Relaxed structures: C2/m As2Te3(001) on P43212 Cu2S(100)

3 cells of As2Te3(001) on 2 of Cu2S(100), with [010] along [010]; the film is strained by +4.7% and −4.7% in the plane and +0.5% along its normal. The learned potential PET-MAD placed the film on the substrate, for up to three pairs of terminations. DFT then relaxed up to 6 Å on each side of the interface, with the rest of the substrate held and the rest of the film rigid, and the same atoms of each slab alone.

The interface (36 As, 96 Cu, 48 S and 54 Te atoms), relaxed in r2SCAN+rVV10:
234
Lattice="3.9683 0 0 0 22.2328 0 0 0 69.12" pbc="T T F"
S 3.111 5.199 7.358
S 3.111 16.315 7.358
Cu 1.087 4.646 8.18
Cu 1.087 15.763 8.18
Cu 2.47 6.883 8.505
Cu 2.47 18 8.505
S 1.668 2.598 9.544
S 1.668 13.715 9.544
Cu 3.044 4.659 9.639
S 1.755 8.557 9.647
Cu 3.044 15.776 9.639
S 1.755 19.674 9.647
Cu 0.514 6.674 10.173
Cu 0.514 17.791 10.173
Cu 3.607 1.923 10.305
Cu 3.607 13.04 10.305
Cu 3.752 9.268 10.47
Cu 3.752 20.385 10.47
Cu 1.048 4.15 10.999
Cu 1.048 15.266 10.999
S 3.871 0.056 11.682
Cu 2.303 7.587 11.658
S 3.871 11.172 11.682
Cu 2.303 18.704 11.658
Cu 1.544 1.724 11.85
Cu 1.544 12.84 11.85
S 3.486 5.53 11.88
S 3.486 16.647 11.88
Cu 1.878 10.222 12.422
Cu 1.878 21.338 12.422
Cu 0.033 3.752 13.282
Cu 0.033 14.868 13.282
S 1.974 8.337 13.746
S 1.974 19.454 13.746
Cu 3.316 0.922 13.761
S 1.994 2.779 13.766
Cu 0.652 6.48 13.75
Cu 3.316 12.038 13.761
S 1.994 13.896 13.766
Cu 0.652 17.597 13.75
Cu 0.005 9.259 14.408
Cu 0.005 20.376 14.408
Cu 1.99 4.636 15.088
Cu 1.99 15.753 15.088
S 0.01 0 15.73
Cu 1.332 1.857 15.735
S 3.958 5.558 15.75
Cu 2.636 7.415 15.745
S 0.01 11.116 15.73
Cu 1.332 12.973 15.735
S 3.958 16.675 15.75
Cu 2.636 18.532 15.745
Cu 1.979 10.194 16.392
Cu 1.979 21.311 16.392
Cu 3.963 3.701 17.072
Cu 3.963 14.817 17.072
Cu 3.316 0.922 17.73
S 1.994 2.779 17.734
Cu 0.652 6.48 17.719
S 1.974 8.337 17.714
Cu 3.316 12.038 17.73
S 1.994 13.896 17.734
Cu 0.652 17.597 17.719
S 1.974 19.454 17.714
Cu 0.005 9.259 18.376
Cu 0.005 20.376 18.376
Cu 1.99 4.636 19.056
Cu 1.99 15.753 19.056
S 0.01 0 19.698
Cu 1.332 1.857 19.703
S 3.958 5.558 19.718
Cu 2.636 7.415 19.714
S 0.01 11.116 19.698
Cu 1.332 12.973 19.703
S 3.958 16.675 19.718
Cu 2.636 18.532 19.714
Cu 1.979 10.194 20.36
Cu 1.979 21.311 20.36
Cu 3.963 3.701 21.04
Cu 3.963 14.817 21.04
Cu 3.316 0.922 21.698
S 1.994 2.779 21.702
Cu 0.652 6.48 21.687
S 1.974 8.337 21.682
Cu 3.316 12.038 21.698
S 1.994 13.896 21.702
Cu 0.652 17.597 21.687
S 1.974 19.454 21.682
Cu 0.005 9.259 22.345
Cu 0.005 20.376 22.345
Cu 1.99 4.636 23.024
Cu 1.99 15.753 23.024
S 0.01 0 23.667
Cu 1.332 1.857 23.671
S 3.958 5.558 23.686
Cu 2.636 7.415 23.682
S 0.01 11.116 23.667
Cu 1.332 12.973 23.671
S 3.958 16.675 23.686
Cu 2.636 18.532 23.682
Cu 1.979 10.194 24.329
Cu 1.979 21.311 24.329
Cu 3.963 3.701 25.009
Cu 3.963 14.817 25.009
Cu 3.316 0.922 25.666
S 1.994 2.779 25.671
Cu 0.652 6.48 25.655
S 1.974 8.337 25.651
Cu 3.316 12.038 25.666
S 1.994 13.896 25.671
Cu 0.652 17.597 25.655
S 1.974 19.454 25.651
Cu 3.95 9.406 26.24
Cu 3.966 20.183 26.592
Cu 2.426 4.743 26.932
Cu 1.636 15.676 27.046
Cu 2.884 7.375 27.453
S 3.634 16.635 27.516
S 0.252 0.316 27.569
S 0.292 11.216 27.609
S 0.406 5.553 27.753
Cu 1.714 2.335 27.861
Cu 1.575 13.155 27.87
Cu 2.041 19.073 27.921
Cu 2.208 21.572 27.885
Cu 2.252 10.257 28.324
Cu 3.872 3.726 29.008
Cu 0.838 7.318 29.086
Cu 0.185 15.01 29.055
Cu 0.15 20.512 29.073
Cu 3.948 18 29.262
Cu 3.466 12.432 29.379
Cu 3.313 1.219 29.489
S 2.739 8.373 29.569
S 2.139 14.231 29.849
S 1.946 3.15 29.945
S 1.921 18.686 30.111
Cu 2.061 20.881 30.599
Cu 0.974 9.269 30.651
Cu 1.334 1.374 31.037
S 0.046 21.837 31.066
S 0.318 11.31 31.232
Cu 1.345 13.338 31.797
Cu 2.31 11.005 32.199
As 3.305 16.235 32.743
As 0.631 8.27 32.855
As 2.076 1.163 33.271
Te 3.342 13.738 33.517
Te 0.603 5.83 33.777
Te 1.995 20.889 34.043
Te 2.579 9.489 34.268
Te 1.306 17.222 34.279
Te 0.128 2.25 34.723
As 2.555 6.749 35.709
As 1.225 14.446 35.773
As 3.941 21.747 35.911
Te 1.203 11.984 36.901
Te 2.504 4.419 37.048
Te 3.861 19.288 37.03
Te 0.588 7.939 37.391
Te 3.302 15.439 37.476
Te 1.978 0.605 37.654
As 0.549 5.559 38.716
As 3.194 12.97 38.716
As 1.871 20.381 38.716
Te 0.412 2.822 40.181
Te 3.057 10.233 40.181
Te 1.734 17.644 40.181
Te 2.52 6.388 40.667
Te 1.198 13.799 40.667
Te 3.843 21.21 40.667
As 2.42 3.947 41.669
As 1.097 11.358 41.669
As 3.742 18.769 41.669
As 1.98 0.427 42.962
As 0.657 7.838 42.962
As 3.303 15.249 42.962
Te 0.552 5.399 43.982
Te 3.198 12.809 43.982
Te 1.875 20.22 43.982
Te 0.015 1.556 44.448
Te 2.66 8.967 44.448
Te 1.337 16.378 44.448
As 2.531 6.24 45.917
As 1.209 13.651 45.917
As 3.854 21.062 45.917
Te 2.429 3.716 47.007
Te 1.107 11.127 47.007
Te 3.752 18.538 47.007
Te 0.571 7.26 47.675
Te 3.216 14.671 47.675
Te 1.893 22.082 47.675
As 0.475 4.74 48.756
As 3.121 12.151 48.756
As 1.798 19.562 48.756
Te 0.339 2.003 50.221
Te 2.984 9.414 50.221
Te 1.661 16.825 50.221
Te 2.447 5.569 50.708
Te 1.125 12.98 50.708
Te 3.77 20.391 50.708
As 2.346 3.128 51.709
As 1.024 10.539 51.709
As 3.669 17.95 51.709
As 0.584 7.019 53.002
As 3.23 14.43 53.002
As 1.907 21.84 53.002
Te 0.479 4.58 54.023
Te 3.125 11.99 54.023
Te 1.802 19.401 54.023
Te 3.91 0.737 54.488
Te 2.587 8.148 54.488
Te 1.264 15.559 54.488
As 2.458 5.421 55.957
As 1.136 12.832 55.957
As 3.781 20.243 55.957
Te 2.352 2.956 57.117
Te 1.029 10.367 57.117
Te 3.675 17.778 57.117
Te 0.468 6.476 57.717
Te 3.114 13.887 57.717
Te 1.791 21.298 57.717
As 0.398 4.021 58.873
As 3.044 11.432 58.873
As 1.721 18.843 58.873
Te 0.309 1.309 60.349
Te 2.955 8.72 60.349
Te 1.632 16.131 60.349
Te 2.326 4.865 60.826
Te 1.003 12.276 60.826
Te 3.649 19.687 60.826
As 2.301 2.437 61.762
As 0.978 9.848 61.762
As 3.623 17.259 61.762

The strained slab of C2/m As2Te3(001) alone (36 As and 54 Te atoms), relaxed in r2SCAN+rVV10:
90
Lattice="3.9683 0 0 0 22.2328 0 0 0 43.2" pbc="T T F"
As 1.992 1.054 7.214
As 0.674 8.467 7.215
As 3.315 15.875 7.213
Te 0.633 6.036 8.12
Te 3.276 13.445 8.119
Te 1.952 20.856 8.12
Te 0.016 2.15 8.671
Te 2.666 9.562 8.672
Te 1.339 16.971 8.669
As 2.58 6.871 10.063
As 1.255 14.281 10.061
As 3.9 21.692 10.062
Te 2.512 4.443 11.245
Te 1.189 11.855 11.245
Te 3.834 19.264 11.245
Te 1.93 0.538 11.788
Te 0.61 7.949 11.79
Te 3.253 15.36 11.788
As 0.526 5.507 12.977
As 3.171 12.918 12.977
As 1.849 20.329 12.977
Te 0.389 2.77 14.442
Te 3.035 10.181 14.442
Te 1.712 17.592 14.442
Te 2.498 6.336 14.929
Te 1.175 13.747 14.929
Te 3.82 21.158 14.929
As 2.397 3.894 15.93
As 1.074 11.305 15.93
As 3.72 18.716 15.93
As 1.958 0.374 17.223
As 0.635 7.785 17.223
As 3.28 15.196 17.223
Te 0.53 5.346 18.244
Te 3.175 12.757 18.244
Te 1.853 20.168 18.244
Te 3.96 1.503 18.709
Te 2.638 8.915 18.709
Te 1.315 16.325 18.709
As 2.509 6.188 20.178
As 1.186 13.599 20.178
As 3.832 21.009 20.178
Te 2.407 3.664 21.268
Te 1.084 11.075 21.268
Te 3.729 18.485 21.268
Te 0.548 7.208 21.936
Te 3.194 14.619 21.936
Te 1.871 22.03 21.936
As 0.453 4.688 23.017
As 3.098 12.099 23.017
As 1.776 19.51 23.017
Te 0.316 1.951 24.482
Te 2.962 9.362 24.482
Te 1.639 16.773 24.482
Te 2.425 5.517 24.969
Te 1.102 12.928 24.969
Te 3.747 20.339 24.969
As 2.324 3.075 25.97
As 1.001 10.486 25.97
As 3.647 17.897 25.97
As 0.562 6.966 27.264
As 3.207 14.377 27.264
As 1.885 21.788 27.264
Te 0.457 4.527 28.284
Te 3.102 11.938 28.284
Te 1.779 19.349 28.284
Te 3.887 0.684 28.75
Te 2.564 8.095 28.75
Te 1.242 15.506 28.75
As 2.436 5.369 30.218
As 1.113 12.78 30.218
As 3.759 20.191 30.218
Te 2.329 2.904 31.379
Te 1.007 10.315 31.379
Te 3.652 17.726 31.379
Te 0.446 6.424 31.978
Te 3.091 13.835 31.978
Te 1.768 21.246 31.978
As 0.376 3.969 33.134
As 3.021 11.38 33.134
As 1.699 18.791 33.134
Te 0.287 1.257 34.61
Te 2.932 8.668 34.61
Te 1.609 16.079 34.61
Te 2.304 4.813 35.088
Te 0.981 12.224 35.088
Te 3.626 19.635 35.088
As 2.278 2.385 36.024
As 0.955 9.796 36.024
As 3.601 17.207 36.024
